Relaxed structures from a DFT study of these cases:
- an O vacancy near the interface of amorphous SiO2 on amorphous InGaZnO4 (model 2)
- an O vacancy with added H near the interface of amorphous SiO2 on amorphous InGaZnO4 (model 2)

They can include metastable forms and reference structures, such as a clean host or a free molecule. Learned potentials proposed many of the starting structures, and made any amorphous part.

A periodic cell (Ga20HIn20O149Si35Zn20, charge -1), relaxed in r2SCAN:
245
Lattice="11 0 0 0 11 0 0 0 26.7144" pbc="T T T"
O 6.976 1.454 0.122
In 8.409 5.793 0.111
In 10.991 9.03 0.075
O 3.513 9.054 0.133
Zn 9.02 1.152 0.232
O 7.25 3.956 0.528
Zn 10.716 3.513 0.631
O 6.727 6.927 0.754
O 6.783 9.501 0.908
Zn 5.907 0.207 1.027
O 9.739 10.538 0.992
Ga 2.544 10.517 1.12
Zn 2.655 7.56 1.236
O 9.716 7.791 1.28
O 3.955 6.246 1.686
O 4.226 0.041 1.804
O 9.514 2.395 1.774
Zn 2.34 2.546 1.755
O 1.436 9.169 1.812
O 1.005 4.062 2.027
O 9.073 5.318 2.104
O 1.616 0.841 2.167
In 8.478 9.224 2.271
Zn 10.689 6.56 2.377
Zn 10.548 0.73 2.458
In 7.882 3.431 2.589
In 5.713 6.669 2.598
O 3.556 3.338 2.939
O 1.481 6.833 2.934
In 2.836 5.245 3.194
O 6.586 1.978 3.337
O 7.465 7.639 3.462
Ga 4.553 10.256 3.479
O 8.927 10.817 3.539
O 6.734 5.063 3.64
Ga 1.617 8.585 3.646
O 3.522 8.75 3.704
In 0.055 3.623 3.827
O 6.356 10.183 3.758
Ga 8.477 5.974 3.85
Zn 4.806 2.39 4.02
O 0.143 1.64 4.247
Zn 1.899 0.827 4.284
Ga 7.346 0.665 4.436
O 9.122 4.065 4.407
O 4.425 6.258 4.421
O 10.058 6.732 4.426
O 3.846 0.627 4.495
O 0.9 10.013 4.62
O 1.546 4.646 5.079
Zn 6.875 8.677 5.123
Zn 10.067 0.092 5.159
Ga 5.716 5.139 5.332
Ga 3.705 7.715 5.463
O 1.78 7.78 5.543
O 4.555 3.637 5.593
O 8.616 1.347 5.651
O 5.016 9.015 5.962
Ga 2.756 3.615 6.139
In 0.234 6.336 6.132
O 6.635 6.733 6.123
O 8.301 9.573 6.099
O 6.161 0.966 6.229
O 2.341 1.798 6.281
In 9.017 3.248 6.422
O 7.022 4.225 6.412
In 4.285 0.078 6.521
Ga 1.073 9.481 6.469
O 10.969 10.974 6.936
O 3.961 6.676 7.041
O 9.533 5.309 7.129
Zn 7.84 0.392 7.295
Zn 6.128 2.688 7.272
Ga 7.717 5.796 7.328
O 2.675 9.882 7.266
Ga 0.874 1.486 7.423
O 10.875 3.025 7.419
O 10.855 8.319 7.447
Zn 5.555 7.751 7.494
Ga 9.034 8.842 7.583
O 2.793 4.113 7.899
O 8.023 2.276 8.136
O 1.052 6.099 8.195
Ga 2.954 5.95 8.372
O 8.187 7.405 8.359
O 4.399 0.625 8.592
Zn 10.98 4.509 8.677
O 8.356 10.132 8.787
Zn 3.321 2.509 8.879
O 5.379 3.064 9.007
O 5.405 8.754 9.048
O 1.647 1.439 9.098
O 7.166 5.25 9.072
Ga 0.645 7.819 9.236
In 3.521 9.716 9.181
O 2.556 7.753 9.568
Ga 8.578 2.707 9.817
O 4.133 5.749 9.827
Ga 8.693 6.178 9.82
Ga 5.626 4.648 9.919
O 0.485 9.577 10.04
Zn 9.82 10.581 10.018
O 9.94 1.515 10.172
O 9.472 4.39 10.158
O 10.313 7.067 10.246
In 7.017 8.958 10.302
In 5.246 1.337 10.439
Ga 0.672 2.005 10.528
O 1.026 3.821 10.848
O 3.665 2.647 10.864
O 7.334 2.159 11.105
Ga 3.668 7.089 11.145
O 3.481 10.603 11.07
O 7.868 7.133 11.183
O 6.083 10.624 11.332
O 8.726 9.751 11.528
Ga 2.723 3.927 11.68
O 5.884 4.747 11.748
In 1.553 10.127 11.747
Zn 10.57 4.689 11.92
O 5.282 7.87 11.86
O 0.884 1.11 12.107
In 9.654 7.954 12.246
O 2.956 5.7 12.26
O 2.69 8.281 12.309
In 7.638 0.413 12.433
Zn 6.886 3.392 12.668
In 6.674 6.422 12.763
In 4.391 9.65 12.766
O 10.773 6.31 12.87
Zn 1.448 7.073 13.22
O 0.286 9.076 13.318
O 6.177 1.832 13.497
O 2.57 3.434 13.457
O 8.059 4.736 13.517
O 10.321 3.461 13.615
O 8.166 7.591 13.835
O 2.414 10.531 13.807
O 8.964 0.756 13.873
In 0.943 2.105 13.903
O 5.587 10.471 14.219
In 3.434 5.107 14.29
O 5.273 6.23 14.391
Si 1.119 9.879 14.495
Si 9.143 4.094 14.565
Si 5.605 0.991 14.768
O 0.143 0.086 15.018
Si 9.503 0.014 15.167
O 4.151 1.548 15.238
O 2.157 6.526 15.165
O 8.257 3.042 15.434
Si 8.172 8.121 15.361
O 8.936 9.529 15.355
O 4.035 8.258 15.57
O 9.812 5.014 15.74
Si 5.298 7.246 15.688
O 1.624 2.43 15.767
O 6.61 8.136 15.814
O 1.432 8.946 15.766
O 6.579 1.157 16.072
Si 2.537 7.822 16.093
Si 3.154 2.401 16.155
O 3.821 3.987 16.182
O 9.172 0.823 16.522
Si 7.957 1.884 16.512
O 8.905 7.267 16.505
O 5.08 6.197 16.907
Si 9.346 5.828 17.062
Si 4.585 4.761 17.442
O 3.203 1.942 17.697
O 2.628 7.719 17.701
O 8.109 5.114 17.835
O 5.816 3.877 17.918
O 7.93 2.474 18.02
O 10.497 6.054 18.168
O 0.823 0.706 18.343
Si 7.323 3.88 18.515
O 3.569 4.971 18.653
Si 2.023 1.751 18.78
Si 3.797 8.16 18.831
O 1.383 3.163 19.233
O 9.898 9.703 19.226
O 3.544 9.661 19.419
Si 0.005 10.885 19.493
Si 10.882 6.391 19.714
H 1.167 7.063 19.716
O 2.817 1.122 20.043
O 7.305 3.976 20.124
O 3.477 7.161 20.113
Si 3.693 5.565 20.169
O 10.207 1.018 20.365
O 1.167 10.14 20.367
O 10.996 4.976 20.533
O 9.805 7.376 20.456
Si 2.723 10.565 20.471
Si 9.374 8.924 20.598
Si 1.231 3.929 20.654
O 5.162 5.32 20.752
O 2.567 4.786 21.015
O 7.785 8.997 20.972
Si 6.417 4.528 21.369
O 7.916 0.499 21.772
Si 9.545 0.511 21.761
O 1.065 2.801 21.796
O 9.964 9.901 21.813
O 3.224 10.495 21.985
O 5.821 3.296 22.232
Si 7.312 10.02 22.173
O 7.28 5.523 22.278
O 5.715 9.932 22.262
O 10.109 1.453 22.938
Si 4.454 10.624 23.003
Si 0.508 2.242 23.192
O 4.917 1.122 23.376
O 9.579 4.994 23.411
O 8.803 7.421 23.374
Si 8.23 5.903 23.535
Si 5.301 2.663 23.607
O 7.901 9.78 23.673
O 1.435 1.226 24.061
O 3.935 3.365 24.186
O 0.451 3.483 24.204
O 0.917 6.007 24.278
Si 8.883 8.689 24.382
O 3.958 9.914 24.356
Si 10.753 4.892 24.494
O 6.462 2.868 24.733
O 3.192 7.37 24.783
O 10.33 9.167 24.838
O 7.541 5.675 24.948
Si 2.04 6.388 25.382
Si 4.002 8.661 25.367
O 5.575 8.29 25.46
Si 1.221 1.276 25.683
Si 3.461 3.539 25.723
O 8.151 8.244 25.783
O 2.752 4.979 25.901
O 10.223 4.898 26.047
O 10.793 1.837 26.195
O 2.383 2.383 26.274
O 1.544 10.814 26.277
Si 6.375 2.926 26.36
O 1.294 7.156 26.59
Si 6.736 8.268 26.554
O 4.77 3.2 26.658

A periodic cell (Ga20HIn20O149Si35Zn20, net moment 1 μB), relaxed in r2SCAN:
245
Lattice="11 0 0 0 11 0 0 0 26.7144" pbc="T T T"
O 6.978 1.454 0.137
In 8.402 5.782 0.102
In 10.99 9.036 0.077
O 3.517 9.058 0.139
Zn 9.022 1.162 0.238
O 7.251 3.952 0.538
Zn 10.722 3.518 0.628
O 6.729 6.918 0.76
O 6.78 9.489 0.912
Zn 5.893 0.187 0.989
O 9.738 10.548 0.999
Ga 2.546 10.518 1.123
Zn 2.658 7.563 1.234
O 9.723 7.81 1.299
Zn 2.349 2.549 1.745
O 3.956 6.249 1.693
O 4.229 0.046 1.805
O 9.528 2.407 1.792
O 1.442 9.171 1.82
O 1.012 4.072 2.029
O 9.077 5.326 2.105
O 1.621 0.846 2.174
In 8.477 9.233 2.271
Zn 10.696 6.565 2.369
Zn 10.556 0.729 2.458
In 7.886 3.437 2.593
In 5.717 6.667 2.599
O 1.481 6.834 2.945
O 3.537 3.334 2.967
In 2.833 5.248 3.193
O 6.593 1.998 3.363
O 7.464 7.644 3.466
Ga 4.558 10.264 3.478
O 8.93 10.82 3.546
O 6.742 5.069 3.646
Ga 1.623 8.588 3.648
O 3.526 8.757 3.717
In 0.052 3.615 3.81
Ga 8.482 5.984 3.846
O 6.359 10.189 3.767
Zn 4.809 2.396 4.029
Zn 1.906 0.83 4.279
O 0.149 1.641 4.258
Ga 7.352 0.669 4.437
O 9.133 4.07 4.411
O 4.427 6.261 4.423
O 10.059 6.738 4.434
O 3.85 0.629 4.5
O 0.906 10.014 4.624
O 1.532 4.645 5.084
Zn 6.875 8.683 5.125
Zn 10.073 0.096 5.16
Ga 5.719 5.144 5.333
Ga 3.708 7.718 5.464
O 4.555 3.646 5.602
O 1.781 7.779 5.551
O 8.618 1.347 5.657
O 5.019 9.017 5.972
Ga 2.753 3.62 6.139
In 0.235 6.338 6.13
O 6.636 6.735 6.128
O 8.299 9.575 6.105
O 6.161 0.97 6.239
O 2.348 1.802 6.288
In 9.02 3.249 6.421
O 7.028 4.227 6.411
In 4.288 0.079 6.522
Ga 1.076 9.483 6.47
O 10.972 10.974 6.938
O 3.962 6.679 7.042
O 9.538 5.311 7.128
Zn 7.841 0.393 7.296
Zn 6.131 2.693 7.27
Ga 7.721 5.797 7.326
O 2.677 9.885 7.269
Ga 0.875 1.488 7.421
O 10.874 3.025 7.422
O 10.855 8.323 7.449
Zn 5.558 7.75 7.496
Ga 9.035 8.843 7.584
O 2.787 4.118 7.899
O 8.023 2.278 8.137
O 1.05 6.102 8.19
Ga 2.951 5.955 8.369
O 8.19 7.404 8.358
O 4.402 0.622 8.596
Zn 10.98 4.511 8.675
O 8.354 10.131 8.79
Zn 3.318 2.511 8.875
O 5.376 3.069 9.002
O 1.647 1.44 9.097
O 7.164 5.252 9.069
O 5.403 8.743 9.057
Ga 0.642 7.821 9.234
In 3.525 9.715 9.18
O 2.552 7.756 9.564
Ga 8.578 2.707 9.816
O 4.129 5.751 9.827
Ga 8.691 6.178 9.819
Ga 5.624 4.652 9.916
O 0.476 9.577 10.043
Zn 9.814 10.584 10.024
O 9.939 1.517 10.175
O 9.472 4.391 10.153
O 10.31 7.067 10.244
In 7.018 8.96 10.301
In 5.253 1.345 10.432
Ga 0.671 2.005 10.526
O 1.026 3.822 10.841
O 3.667 2.646 10.859
O 7.328 2.158 11.099
Ga 3.668 7.087 11.146
O 3.475 10.595 11.066
O 7.862 7.134 11.179
O 6.077 10.629 11.32
O 8.715 9.749 11.528
Ga 2.722 3.923 11.676
O 5.881 4.747 11.744
In 1.549 10.126 11.743
Zn 10.568 4.688 11.918
O 5.278 7.87 11.867
O 0.888 1.112 12.104
In 9.647 7.954 12.246
O 2.956 5.695 12.26
O 2.686 8.276 12.302
In 7.621 0.409 12.439
Zn 6.887 3.393 12.666
In 6.671 6.419 12.763
In 4.381 9.65 12.765
O 10.768 6.311 12.865
Zn 1.444 7.069 13.209
O 0.281 9.075 13.307
O 2.566 3.428 13.45
O 6.165 1.836 13.485
O 8.059 4.74 13.504
O 10.318 3.465 13.606
O 8.157 7.589 13.83
O 2.414 10.519 13.8
O 8.968 0.758 13.855
In 0.932 2.105 13.902
O 5.588 10.476 14.204
In 3.426 5.096 14.288
O 5.264 6.215 14.393
Si 1.113 9.876 14.486
Si 9.14 4.098 14.558
Si 5.598 0.995 14.761
O 0.14 0.085 15.007
Si 9.498 0.016 15.155
O 4.144 1.547 15.232
O 2.161 6.525 15.154
O 8.925 9.533 15.338
O 8.248 3.043 15.416
Si 8.169 8.12 15.357
O 4.035 8.258 15.571
O 9.807 5.016 15.734
Si 5.293 7.236 15.683
O 1.619 2.438 15.759
O 6.606 8.124 15.811
O 1.426 8.941 15.756
O 6.576 1.159 16.06
Si 2.535 7.823 16.079
Si 3.148 2.402 16.152
O 3.82 3.991 16.174
O 9.168 0.829 16.507
Si 7.953 1.889 16.502
O 8.911 7.271 16.497
O 5.058 6.213 16.921
Si 9.345 5.83 17.06
Si 4.579 4.763 17.441
O 3.194 1.945 17.693
O 2.617 7.724 17.692
O 8.102 5.121 17.827
O 5.815 3.883 17.907
O 7.928 2.479 18.007
O 10.495 6.052 18.166
O 0.818 0.702 18.344
Si 7.322 3.884 18.509
O 3.56 4.964 18.65
Si 2.015 1.75 18.779
Si 3.72 8.156 18.855
O 1.374 3.159 19.235
O 9.894 9.7 19.23
O 3.544 9.656 19.428
Si -0.001 10.882 19.497
Si 10.87 6.385 19.717
H 1.156 7.057 19.723
O 2.818 1.12 20.036
O 7.303 3.973 20.118
O 3.48 7.141 20.112
Si 3.689 5.54 20.172
O 10.207 1.014 20.373
O 1.168 10.134 20.363
O 10.986 4.97 20.534
O 9.795 7.371 20.455
Si 2.718 10.571 20.479
Si 9.369 8.921 20.603
Si 1.219 3.921 20.658
O 5.16 5.307 20.749
O 2.558 4.777 21.018
O 7.779 8.994 20.976
Si 6.42 4.521 21.37
O 7.916 0.495 21.782
Si 9.545 0.505 21.769
O 1.06 2.794 21.801
O 9.963 9.894 21.818
O 3.222 10.497 21.989
O 5.827 3.294 22.239
Si 7.309 10.016 22.179
O 7.282 5.524 22.271
O 5.711 9.932 22.264
O 10.109 1.444 22.949
Si 4.453 10.625 23.008
Si 0.506 2.238 23.199
O 4.914 1.123 23.383
O 9.575 4.987 23.414
O 8.807 7.415 23.38
Si 8.228 5.899 23.532
Si 5.302 2.663 23.613
O 7.893 9.77 23.681
O 1.437 1.226 24.071
O 3.938 3.367 24.194
O 0.45 3.48 24.211
O 0.913 6.006 24.285
Si 8.882 8.683 24.386
O 3.959 9.914 24.361
Si 10.751 4.89 24.495
O 6.461 2.863 24.744
O 3.187 7.371 24.793
O 10.326 9.17 24.845
O 7.532 5.668 24.943
Si 2.035 6.387 25.389
Si 4.002 8.659 25.37
O 5.574 8.283 25.466
Si 1.221 1.277 25.69
Si 3.461 3.542 25.729
O 8.155 8.229 25.791
O 2.748 4.979 25.912
O 10.219 4.899 26.05
O 10.794 1.84 26.208
O 2.384 2.383 26.286
O 1.54 10.815 26.287
Si 6.373 2.924 26.368
O 1.29 7.155 26.601
Si 6.737 8.257 26.555
O 4.768 3.202 26.671

A periodic cell (Ga20HIn20O149Si35Zn20, charge -2, net moment 1 μB), relaxed in r2SCAN:
245
Lattice="11 0 0 0 11 0 0 0 26.7144" pbc="T T T"
O 7.004 1.476 0.126
In 8.418 5.859 0.131
In 0.018 9.026 0.063
O 3.491 9.047 0.124
Zn 9.022 1.126 0.22
O 7.24 3.999 0.513
Zn 10.698 3.512 0.626
O 6.736 7.017 0.757
O 6.819 9.603 0.943
O 9.77 10.52 0.987
Ga 2.573 10.519 1.118
Zn 2.656 7.555 1.244
O 9.72 7.742 1.221
Zn 6.076 0.391 1.414
O 3.956 6.234 1.673
O 4.25 0.016 1.817
O 9.503 2.377 1.752
Zn 2.331 2.543 1.759
O 1.441 9.169 1.804
O 0.998 4.048 2.016
O 9.066 5.303 2.099
O 1.621 0.835 2.153
In 8.507 9.182 2.264
Zn 10.551 0.723 2.446
Zn 10.684 6.529 2.374
In 7.868 3.413 2.558
In 5.711 6.662 2.589
O 3.6 3.338 2.882
O 1.477 6.821 2.916
O 6.554 1.839 3.166
In 2.841 5.23 3.187
O 7.473 7.612 3.464
Ga 4.518 10.214 3.484
O 8.912 10.791 3.527
O 6.715 5.025 3.62
Ga 1.597 8.568 3.642
O 3.501 8.71 3.702
In 0.051 3.624 3.835
O 6.329 10.153 3.754
Ga 8.47 5.942 3.854
Zn 4.793 2.348 3.987
O 0.131 1.627 4.226
Zn 1.884 0.809 4.278
Ga 7.331 0.623 4.428
O 9.09 4.04 4.389
O 4.42 6.237 4.423
O 10.057 6.711 4.411
O 3.828 0.605 4.489
O 0.882 10 4.614
Zn 10.06 0.09 5.144
O 1.57 4.629 5.065
Zn 6.864 8.645 5.121
Ga 5.711 5.116 5.32
Ga 3.691 7.69 5.465
O 1.77 7.771 5.54
O 8.597 1.344 5.618
O 4.567 3.59 5.567
O 4.999 8.999 5.959
Ga 2.767 3.587 6.125
In 0.237 6.314 6.121
O 6.626 6.721 6.124
O 8.276 9.568 6.1
O 6.149 0.958 6.193
O 2.332 1.774 6.278
In 9.007 3.239 6.412
O 7.011 4.215 6.417
In 4.27 0.067 6.514
Ga 1.058 9.468 6.466
O 10.95 10.965 6.931
O 9.52 5.298 7.141
O 3.952 6.664 7.051
Zn 7.828 0.382 7.275
Zn 6.109 2.674 7.264
Ga 7.701 5.787 7.335
O 2.656 9.876 7.268
Ga 0.866 1.472 7.422
O 10.863 3.009 7.416
Zn 5.542 7.745 7.497
O 10.848 8.307 7.453
Ga 9.03 8.832 7.574
O 2.807 4.088 7.885
O 8.015 2.257 8.124
O 1.054 6.087 8.21
Ga 2.95 5.917 8.373
O 8.176 7.405 8.371
O 4.396 0.614 8.585
Zn 10.948 4.512 8.651
O 8.36 10.131 8.781
Zn 3.321 2.489 8.878
O 5.383 3.047 9.013
O 1.636 1.43 9.103
O 7.155 5.246 9.087
O 5.396 8.741 9.062
Ga 0.649 7.806 9.238
In 3.509 9.708 9.177
O 2.56 7.747 9.59
Ga 8.573 2.707 9.8
O 4.112 5.718 9.845
Ga 8.69 6.175 9.823
Ga 5.617 4.631 9.928
O 0.505 9.571 10.043
Zn 9.847 10.574 9.985
O 9.927 1.51 10.185
O 9.467 4.387 10.162
O 10.314 7.063 10.26
In 7.041 8.961 10.274
In 5.237 1.312 10.442
Ga 0.661 2.008 10.528
O 3.661 2.64 10.867
O 1.023 3.816 10.875
O 7.337 2.167 11.105
Ga 3.66 7.094 11.14
O 3.496 10.615 11.071
O 7.87 7.134 11.193
O 6.106 10.607 11.357
O 8.759 9.755 11.519
Ga 2.728 3.932 11.674
O 5.863 4.739 11.768
In 1.566 10.134 11.753
Zn 10.567 4.699 11.914
O 5.273 7.846 11.878
O 0.869 1.107 12.11
In 9.657 7.955 12.243
O 2.933 5.713 12.266
O 2.698 8.299 12.329
In 7.702 0.433 12.386
Zn 6.873 3.381 12.669
In 4.431 9.659 12.74
In 6.671 6.418 12.762
O 10.764 6.308 12.894
Zn 1.439 7.088 13.198
O 0.288 9.073 13.346
O 6.204 1.803 13.503
O 2.59 3.437 13.461
O 8.045 4.728 13.539
O 10.318 3.452 13.627
O 8.159 7.594 13.849
O 2.4 10.565 13.822
O 8.951 0.755 13.905
In 0.958 2.109 13.895
In 3.436 5.125 14.273
O 5.542 10.453 14.273
O 5.279 6.232 14.424
Si 1.119 9.894 14.507
Si 9.141 4.085 14.57
Si 5.611 0.981 14.772
O 0.138 0.088 15.051
Si 9.501 0.014 15.19
O 4.169 1.586 15.235
O 2.166 6.535 15.182
Si 8.176 8.121 15.371
O 8.938 9.528 15.387
O 8.257 3.044 15.46
O 4.048 8.265 15.627
O 9.817 5.006 15.747
Si 5.308 7.248 15.71
O 1.63 2.451 15.767
O 1.449 8.968 15.787
O 6.621 8.135 15.853
O 6.574 1.153 16.091
Si 3.162 2.429 16.143
Si 2.539 7.832 16.097
O 3.826 4.019 16.189
Si 7.951 1.88 16.526
O 8.917 7.264 16.514
O 9.165 0.82 16.55
O 5.09 6.226 16.958
Si 9.353 5.823 17.062
Si 4.588 4.777 17.452
O 3.213 1.967 17.688
O 2.607 7.722 17.717
O 8.116 5.115 17.843
O 5.814 3.89 17.935
O 7.919 2.472 18.037
O 10.506 6.047 18.171
O 0.834 0.716 18.326
Si 7.325 3.886 18.523
O 3.569 4.98 18.665
Si 2.027 1.769 18.76
Si 3.72 8.157 18.86
O 1.381 3.173 19.228
O 9.911 9.705 19.208
O 3.552 9.667 19.416
Si 0.011 10.895 19.473
Si 10.879 6.387 19.717
H 1.167 7.054 19.728
O 2.828 1.137 20.02
O 7.313 3.997 20.132
O 3.481 7.156 20.133
Si 3.694 5.553 20.185
O 10.212 1.03 20.339
O 1.178 10.153 20.346
O 9.807 7.385 20.447
O 10.992 4.975 20.538
Si 2.729 10.589 20.462
Si 9.379 8.934 20.584
Si 1.225 3.925 20.656
O 5.163 5.324 20.768
O 2.561 4.783 21.024
O 7.789 9.008 20.952
Si 6.427 4.537 21.385
O 7.912 0.512 21.717
Si 9.541 0.526 21.733
O 1.062 2.788 21.786
O 9.971 9.918 21.786
O 3.241 10.515 21.965
O 5.834 3.295 22.229
Si 7.316 10.036 22.154
O 7.279 5.54 22.293
O 5.72 9.926 22.252
O 10.093 1.465 22.914
Si 4.463 10.625 23.001
Si 0.496 2.245 23.19
O 4.944 1.118 23.364
O 9.591 5.055 23.405
O 8.773 7.471 23.366
Si 8.232 5.944 23.547
Si 5.319 2.661 23.611
O 7.93 9.84 23.645
O 1.423 1.228 24.048
O 3.947 3.356 24.173
O 0.429 3.496 24.179
O 0.948 6.005 24.264
O 3.93 9.909 24.329
Si 8.884 8.736 24.381
Si 10.76 4.916 24.494
O 6.485 2.876 24.724
O 3.236 7.363 24.777
O 10.348 9.176 24.818
O 7.557 5.722 24.962
Si 2.072 6.388 25.372
Si 4.01 8.677 25.37
O 5.594 8.377 25.473
Si 1.226 1.275 25.678
Si 3.475 3.531 25.716
O 8.143 8.338 25.782
O 2.775 4.975 25.884
O 10.225 4.914 26.039
O 10.793 1.834 26.174
O 2.388 2.384 26.249
O 1.563 10.817 26.267
Si 6.397 2.932 26.357
O 4.785 3.193 26.639
O 1.315 7.157 26.568
Si 6.742 8.382 26.586

A periodic cell (Ga20HIn20O149Si35Zn20, charge -1), relaxed in r2SCAN:
245
Lattice="11 0 0 0 11 0 0 0 26.7144" pbc="T T T"
O 6.988 1.47 0.116
In 8.4 5.871 0.131
In 0.013 9.036 0.071
O 3.484 9.067 0.13
Zn 9 1.126 0.221
O 7.225 3.998 0.487
Zn 10.675 3.522 0.625
O 6.702 7.021 0.737
O 6.822 9.614 0.947
O 9.761 10.526 0.985
Ga 2.56 10.539 1.116
O 9.712 7.746 1.218
Zn 2.652 7.573 1.257
Zn 6.074 0.402 1.436
O 9.485 2.383 1.743
O 3.947 6.244 1.669
O 4.239 0.029 1.814
Zn 2.311 2.557 1.767
O 1.433 9.184 1.803
O 0.977 4.059 2.012
O 1.604 0.849 2.143
O 9.047 5.306 2.089
In 8.504 9.186 2.269
Zn 10.535 0.733 2.447
Zn 10.675 6.529 2.37
In 7.851 3.42 2.549
In 5.702 6.665 2.587
O 3.592 3.354 2.869
O 1.468 6.83 2.912
O 6.542 1.841 3.155
In 2.834 5.242 3.188
O 7.464 7.614 3.458
Ga 4.506 10.221 3.477
O 8.902 10.797 3.525
O 6.706 5.028 3.618
Ga 1.587 8.576 3.642
O 3.491 8.716 3.698
O 6.317 10.159 3.749
In 0.041 3.631 3.837
Ga 8.459 5.944 3.852
Zn 4.779 2.357 3.978
O 0.121 1.634 4.221
Zn 1.873 0.817 4.28
Ga 7.318 0.629 4.428
O 9.079 4.044 4.381
O 4.417 6.247 4.417
O 10.05 6.708 4.401
O 3.818 0.614 4.482
O 0.871 10.008 4.611
Zn 10.051 0.095 5.142
O 1.562 4.635 5.061
Zn 6.854 8.649 5.118
Ga 5.701 5.123 5.323
Ga 3.684 7.697 5.46
O 1.762 7.776 5.535
O 8.589 1.351 5.611
O 4.556 3.598 5.556
O 4.993 9.003 5.958
Ga 2.759 3.591 6.122
In 0.23 6.323 6.115
O 6.624 6.726 6.126
O 8.269 9.569 6.096
O 6.145 0.963 6.186
O 2.321 1.779 6.269
In 8.996 3.245 6.405
O 7 4.221 6.422
In 4.266 0.07 6.503
Ga 1.05 9.473 6.463
O 10.939 10.967 6.93
O 3.95 6.658 7.036
O 9.512 5.306 7.133
Zn 7.828 0.384 7.268
Zn 6.109 2.673 7.265
Ga 7.693 5.79 7.343
O 2.65 9.88 7.256
Ga 0.857 1.475 7.416
O 10.853 3.01 7.404
O 10.841 8.305 7.446
Zn 5.53 7.748 7.496
Ga 9.024 8.831 7.567
O 2.806 4.085 7.884
O 8.019 2.255 8.12
O 1.052 6.085 8.197
Ga 2.952 5.916 8.364
O 8.172 7.41 8.383
O 4.394 0.616 8.573
Zn 10.94 4.515 8.63
O 8.361 10.133 8.775
Zn 3.322 2.481 8.867
O 5.395 3.044 9.019
O 1.629 1.428 9.096
O 7.165 5.243 9.101
O 5.387 8.732 9.071
Ga 0.651 7.801 9.227
In 3.501 9.711 9.165
O 2.566 7.736 9.565
Ga 8.582 2.707 9.793
O 4.133 5.72 9.827
Ga 8.698 6.176 9.828
Ga 5.628 4.625 9.94
O 0.524 9.568 10.028
Zn 9.863 10.564 9.964
O 9.922 1.5 10.205
O 9.478 4.385 10.154
O 10.324 7.061 10.263
In 7.052 8.958 10.259
In 5.247 1.305 10.429
Ga 0.661 1.992 10.529
O 3.664 2.624 10.854
O 1.021 3.796 10.89
O 7.348 2.182 11.107
Ga 3.679 7.096 11.108
O 3.502 10.616 11.062
O 7.88 7.13 11.207
O 6.125 10.608 11.355
O 8.777 9.75 11.509
Ga 2.733 3.916 11.653
O 5.854 4.741 11.797
In 1.575 10.119 11.751
Zn 10.565 4.696 11.898
O 5.28 7.836 11.884
O 0.881 1.09 12.116
O 2.936 5.705 12.228
In 9.659 7.954 12.247
O 2.703 8.289 12.299
In 7.744 0.444 12.357
Zn 6.883 3.38 12.676
In 4.455 9.664 12.713
In 6.677 6.425 12.775
O 10.745 6.293 12.899
Zn 1.446 7.044 13.108
O 0.292 9.063 13.348
O 2.634 3.423 13.448
O 6.245 1.784 13.507
O 10.328 3.444 13.637
O 8.044 4.722 13.59
O 2.424 10.524 13.839
O 8.945 0.707 13.933
In 0.982 2.115 13.882
O 8.148 7.597 13.878
In 3.512 5.115 14.206
O 5.532 10.435 14.285
O 5.293 6.278 14.474
Si 1.129 9.87 14.507
Si 9.166 4.078 14.588
Si 5.634 0.964 14.766
O 0.165 0.071 15.067
O 2.181 6.5 15.079
O 4.197 1.591 15.225
Si 9.53 10.979 15.205
Si 8.16 8.122 15.396
O 9 9.482 15.442
O 8.313 3.044 15.517
O 1.654 2.49 15.754
O 9.872 5.01 15.765
Si 5.309 7.277 15.77
O 4.016 8.256 15.764
O 1.431 8.927 15.803
O 6.607 8.191 15.891
Si 2.496 7.756 16.034
O 6.596 1.137 16.091
Si 3.192 2.453 16.109
O 3.895 4.029 16.177
Si 7.979 1.843 16.533
O 9.191 0.781 16.569
O 8.838 7.22 16.558
O 5.118 6.264 17.037
Si 9.395 5.819 17.065
Si 4.671 4.769 17.434
O 2.436 7.417 17.648
O 3.213 1.974 17.656
O 5.939 3.926 17.891
O 8.316 5.041 17.985
O 7.951 2.401 18.062
O 10.59 6.187 18.16
O 0.768 0.774 18.36
Si 7.412 3.826 18.553
Si 2.04 1.763 18.724
O 3.653 4.853 18.675
Si 2.591 7.892 19.145
O 1.409 3.166 19.246
O 9.872 9.772 19.236
O 3.003 9.398 19.432
Si 10.869 0.055 19.511
H 1.069 7.598 19.627
Si 10.854 6.5 19.696
O 2.89 1.052 19.92
O 7.364 3.907 20.163
Si 3.807 5.381 20.194
O 3.318 6.933 20.172
O 9.981 1.152 20.319
O 0.376 5.234 20.513
O 9.888 7.489 20.501
O 0.98 10.419 20.536
Si 2.572 10.591 20.5
Si 9.336 9.035 20.624
Si 1.357 3.908 20.678
O 5.304 5.394 20.709
O 7.752 9.02 20.974
O 2.803 4.509 21.094
Si 6.495 4.525 21.39
O 7.771 0.543 21.768
Si 9.393 0.636 21.756
O 0.944 2.819 21.769
O 9.869 10.037 21.819
O 3.224 10.45 21.927
O 5.798 3.343 22.227
Si 7.258 10.034 22.2
O 7.363 5.533 22.263
O 5.67 9.87 22.284
O 9.978 1.572 22.919
Si 4.422 10.619 22.998
Si 0.42 2.278 23.206
O 4.895 1.13 23.274
O 9.65 5.101 23.381
O 8.776 7.501 23.352
Si 8.274 5.962 23.541
Si 5.284 2.663 23.594
O 7.893 9.847 23.676
O 1.336 1.219 24.017
O 3.915 3.349 24.16
O 0.453 3.53 24.188
O 0.979 6.035 24.258
O 3.874 9.945 24.336
Si 8.872 8.749 24.398
Si 10.788 4.955 24.506
O 6.453 2.847 24.703
O 3.257 7.379 24.781
O 10.334 9.198 24.82
O 7.583 5.713 24.938
Si 2.094 6.407 25.382
Si 4.003 8.708 25.378
O 5.595 8.446 25.459
Si 1.191 1.278 25.665
Si 3.454 3.529 25.71
O 8.135 8.321 25.785
O 2.78 4.984 25.881
O 10.23 4.946 26.036
O 10.759 1.847 26.152
O 2.356 2.387 26.218
Si 6.379 2.922 26.343
O 1.544 10.827 26.256
O 4.766 3.181 26.623
O 1.323 7.176 26.566
Si 6.73 8.399 26.589
